Relaxed surfaces of Ag2H5C6O5SBr (P21/c)

Miller indices refer to the conventional cell with roughly a = 9.7 Å, b = 11.3 Å, c = 9.5 Å, beta = 101.2°. A slab's termination, or an adsorbate's site, needn't be the most stable one. Unless it was free, the lattice is the bulk crystal's, which may come from another functional.

A (010) slab (8 Ag, 4 Br, 24 C, 20 H, 20 O and 4 S atoms), relaxed in r2SCAN+rVV10 with the first 36 atoms held:
80
Lattice="9.271 0 0 -2.0222 9.3426 0 0 0 25.9633" pbc="T T F"
C 7.537 1.759 10.722
C 8.725 2.451 10.949
O 5.15 2.776 10.915
O 4.218 9.094 10.933
O 0.461 5.425 10.977
C 7.359 0.417 11.135
Ag 4.141 6.953 11.489
C 0.497 1.818 11.593
Ag 4.045 0.622 11.749
O 1.458 7.519 11.717
C 6.441 9.149 11.77
Br 2.114 2.775 11.901
H 4.823 4.288 11.901
C 0.389 0.487 12.004
H 6.367 8.095 12.022
O 4.338 4.975 12.399
H -0.769 9.294 12.389
H 0.093 5.049 12.668
H 4.729 5.049 13.295
O -0.298 4.975 13.564
H 3.867 9.294 13.574
H 1.731 8.095 13.941
C 5.025 0.487 13.96
Br 6.75 2.775 14.062
H 0.188 4.288 14.062
Ag 8.68 0.622 14.215
O 6.094 7.519 14.246
C 1.805 9.149 14.193
C 5.133 1.818 14.37
Ag -0.494 6.953 14.475
C 2.723 0.417 14.829
C 4.089 2.451 15.014
O 0.514 2.776 15.048
O 5.097 5.425 14.986
O -0.417 9.094 15.03
C 2.902 1.759 15.242
H 8.311 0.144 7.773
H 1.224 1.224 8.19
C 7.07 8.951 8.3
O 1.92 4.083 8.408
Br 5.179 6.806 8.392
C 1.04 0.211 8.542
H 1.009 3.884 8.655
O 5.76 1.802 8.789
H 2.084 4.952 8.838
C 6.864 7.655 8.751
Ag 3.303 8.723 8.765
Ag 3.288 2.437 9.149
C 0.056 8.903 9.238
C -1.437 6.958 9.448
O 3.229 0.163 9.459
O 6.783 3.911 9.499
O 2.161 6.512 9.623
C -0.215 7.586 9.691
H 7.658 5.948 9.796
S 6.241 2.638 9.907
H -0.469 3.483 10.636
S 1.037 6.702 10.571
H 4.166 3.483 15.327
S 5.672 6.702 15.392
S 1.606 2.638 16.056
H 3.023 5.948 16.167
O 6.797 6.512 16.34
C 4.421 7.586 16.272
O 7.864 0.163 16.504
O 2.147 3.911 16.465
C 3.198 6.958 16.515
C 4.691 8.903 16.726
Ag 7.924 2.437 16.814
H 6.72 4.952 17.125
O 1.124 1.802 17.174
C 2.228 7.655 17.212
Ag -1.333 8.723 17.198
H 5.644 3.884 17.308
C 5.676 0.211 17.421
O 6.555 4.083 17.555
Br 0.543 6.806 17.571
C 2.434 8.951 17.664
H 5.86 1.224 17.773
H 3.675 0.144 18.19

A (010) slab (8 Ag, 4 Br, 24 C, 20 H, 20 O and 4 S atoms), relaxed in r2SCAN+rVV10 with the first 40 atoms held:
80
Lattice="9.271 0 0 -2.0222 9.3426 0 0 0 25.9633" pbc="T T F"
H 8.311 0.144 6.523
H 1.224 1.224 6.94
C 7.07 8.951 7.05
Br 5.179 6.806 7.142
O 1.92 4.083 7.158
C 1.04 0.211 7.292
H 1.009 3.884 7.405
O 5.76 1.802 7.539
C 6.864 7.655 7.501
Ag 3.303 8.723 7.515
H 2.084 4.952 7.588
Ag 3.288 2.437 7.899
C 0.056 8.903 7.988
O 3.229 0.163 8.209
O 6.783 3.911 8.249
C -1.437 6.958 8.198
O 2.161 6.512 8.373
C -0.215 7.586 8.441
H 7.658 5.948 8.546
S 6.241 2.638 8.657
S 1.037 6.702 9.321
H -0.469 3.483 9.386
C 7.537 1.759 9.472
C 8.725 2.451 9.699
O 5.15 2.776 9.665
O 0.461 5.425 9.727
O 4.218 9.094 9.683
C 7.359 0.417 9.885
Ag 4.141 6.953 10.239
C 0.497 1.818 10.343
Ag 4.045 0.622 10.499
O 1.458 7.519 10.467
C 6.441 9.149 10.52
Br 2.114 2.775 10.651
H 4.823 4.288 10.651
C 0.389 0.487 10.754
H 6.367 8.095 10.772
O 4.338 4.975 11.149
H -0.769 9.294 11.139
H 0.093 5.049 11.418
H 4.706 5.045 12.053
O -0.278 4.977 12.323
H 3.952 9.326 12.35
C 5.099 0.504 12.73
H 1.832 8.094 12.692
Br 6.759 2.833 12.776
H 0.213 4.286 12.812
C 1.888 9.15 12.94
Ag 8.67 0.624 12.987
O 5.924 7.567 12.995
C 5.171 1.84 13.125
Ag -0.464 6.962 13.192
C 2.776 0.41 13.53
O -0.374 9.089 13.651
C 4.109 2.455 13.756
O 0.541 2.762 13.763
O 4.956 5.475 13.784
C 2.931 1.745 13.975
H 4.165 3.49 14.066
S 5.569 6.744 14.156
S 1.621 2.614 14.781
H 2.957 5.994 15.01
O 6.748 6.547 15.036
C 4.361 7.626 15.092
O 2.153 3.883 15.212
O 7.813 0.2 15.277
C 3.14 7.006 15.352
Ag 7.921 2.472 15.524
C 4.641 8.946 15.525
H 6.71 4.992 15.827
Ag -1.363 8.721 15.844
O 1.127 1.763 15.882
H 5.646 3.919 16.049
C 2.178 7.714 16.045
C 5.636 0.267 16.225
O 6.562 4.124 16.267
Br 0.492 6.867 16.407
C 2.392 9.015 16.482
H 5.826 1.282 16.564
H 3.638 0.218 17.005

A (010) slab with CO added as an adsorbate (8 Ag, 4 Br, 25 C, 20 H, 21 O and 4 S atoms), relaxed in r2SCAN+rVV10 with the first 40 atoms held:
82
Lattice="9.271 0 0 -2.0222 9.3426 0 0 0 25.9633" pbc="T T F"
H 8.311 0.144 6.523
H 1.224 1.224 6.94
C 7.07 8.951 7.05
Br 5.179 6.806 7.142
O 1.92 4.083 7.158
C 1.04 0.211 7.292
H 1.009 3.884 7.405
O 5.76 1.802 7.539
C 6.864 7.655 7.501
Ag 3.303 8.723 7.515
H 2.084 4.952 7.588
Ag 3.288 2.437 7.899
C 0.056 8.903 7.988
O 3.229 0.163 8.209
O 6.783 3.911 8.249
C -1.437 6.958 8.198
O 2.161 6.512 8.373
C -0.215 7.586 8.441
H 7.658 5.948 8.546
S 6.241 2.638 8.657
S 1.037 6.702 9.321
H -0.469 3.483 9.386
C 7.537 1.759 9.472
C 8.725 2.451 9.699
O 5.15 2.776 9.665
O 0.461 5.425 9.727
O 4.218 9.094 9.683
C 7.359 0.417 9.885
Ag 4.141 6.953 10.239
C 0.497 1.818 10.343
Ag 4.045 0.622 10.499
O 1.458 7.519 10.467
C 6.441 9.149 10.52
Br 2.114 2.775 10.651
H 4.823 4.288 10.651
C 0.389 0.487 10.754
H 6.367 8.095 10.772
O 4.338 4.975 11.149
H -0.769 9.294 11.139
H 0.093 5.049 11.418
H 4.724 5.028 12.042
O -0.333 4.947 12.295
H 3.679 9.145 12.41
Br 6.549 2.663 12.716
H 0.07 4.176 12.744
C 4.843 0.356 12.783
Ag 8.577 0.479 12.911
O 5.714 7.472 12.891
H 1.564 7.964 12.876
C 4.946 1.712 13.107
C 1.639 9.027 13.095
Ag -0.506 6.8 13.443
O 0.33 2.619 13.596
C 2.566 0.316 13.722
C 3.896 2.379 13.704
H 3.952 3.437 13.921
O 5.065 5.378 13.926
C 2.721 1.695 14.005
O -0.554 8.978 14
S 5.526 6.749 14.15
S 1.397 2.676 14.635
O 1.904 4.013 14.811
O 6.753 6.784 14.986
O 7.59 0.24 15.118
H 2.999 5.841 15.068
C 4.278 7.57 15.069
H 5.768 4.302 15.402
C 3.119 6.869 15.379
C 4.47 8.923 15.44
Ag 7.723 2.475 15.502
O 0.902 2.038 15.868
H 6.881 5.084 16.01
O 6.445 4.22 16.098
C 2.123 7.521 16.078
Ag -1.654 8.901 16.081
C 5.446 0.186 16.161
H 5.561 1.227 16.455
Br 0.52 6.56 16.468
C 2.26 8.847 16.474
H 3.486 0.009 17.007
C -1.463 8.962 18.098
O -1.334 9.002 19.219

A (010) slab (8 Ag, 4 Br, 24 C, 20 H, 20 O and 4 S atoms), relaxed in HSE06+D4 with the first 40 atoms held:
80
Lattice="9.271 0 0 -2.0222 9.3426 0 0 0 25.9633" pbc="T T F"
H 8.311 0.144 6.523
H 1.224 1.224 6.94
C 7.07 8.951 7.05
Br 5.179 6.806 7.142
O 1.92 4.083 7.158
C 1.04 0.211 7.292
H 1.009 3.884 7.405
O 5.76 1.802 7.539
C 6.864 7.655 7.501
Ag 3.303 8.723 7.515
H 2.084 4.952 7.588
Ag 3.288 2.437 7.899
C 0.056 8.903 7.988
O 3.229 0.163 8.209
O 6.783 3.911 8.249
C -1.437 6.958 8.198
O 2.161 6.512 8.373
C -0.215 7.586 8.441
H 7.658 5.948 8.546
S 6.241 2.638 8.657
S 1.037 6.702 9.321
H -0.469 3.483 9.386
C 7.537 1.759 9.472
C 8.725 2.451 9.699
O 5.15 2.776 9.665
O 0.461 5.425 9.727
O 4.218 9.094 9.683
C 7.359 0.417 9.885
Ag 4.141 6.953 10.239
C 0.497 1.818 10.343
Ag 4.045 0.622 10.499
O 1.458 7.519 10.467
C 6.441 9.149 10.52
Br 2.114 2.775 10.651
H 4.823 4.288 10.651
C 0.389 0.487 10.754
H 6.367 8.095 10.772
O 4.338 4.975 11.149
H -0.769 9.294 11.139
H 0.093 5.049 11.418
H 4.687 5.041 12.056
O -0.262 4.979 12.326
H 3.942 9.288 12.466
C 5.098 0.473 12.849
H 0.229 4.291 12.812
H 1.822 8.088 12.767
Br 6.761 2.787 12.895
C 1.881 9.137 13.031
Ag 8.64 0.646 13.095
O 5.871 7.626 13.07
C 5.178 1.807 13.229
Ag -0.458 6.957 13.211
C 2.767 0.401 13.603
O -0.378 9.085 13.713
C 4.112 2.429 13.838
O 0.567 2.8 13.824
O 4.904 5.523 13.779
C 2.929 1.734 14.041
H 4.174 3.461 14.151
S 5.529 6.762 14.196
S 1.632 2.622 14.837
O 6.712 6.521 15.046
H 2.948 5.997 15.055
C 4.349 7.617 15.182
O 2.186 3.871 15.28
O 7.797 0.179 15.438
C 3.13 6.996 15.428
Ag 7.909 2.463 15.667
C 4.636 8.916 15.659
O 1.127 1.778 15.928
H 6.714 5.033 15.903
Ag -1.358 8.709 15.945
C 2.17 7.674 16.146
C 5.632 0.21 16.38
O 6.664 4.206 16.432
H 5.727 4.007 16.478
Br 0.497 6.83 16.484
C 2.393 8.956 16.619
H 5.821 1.212 16.751
H 3.646 0.147 17.162
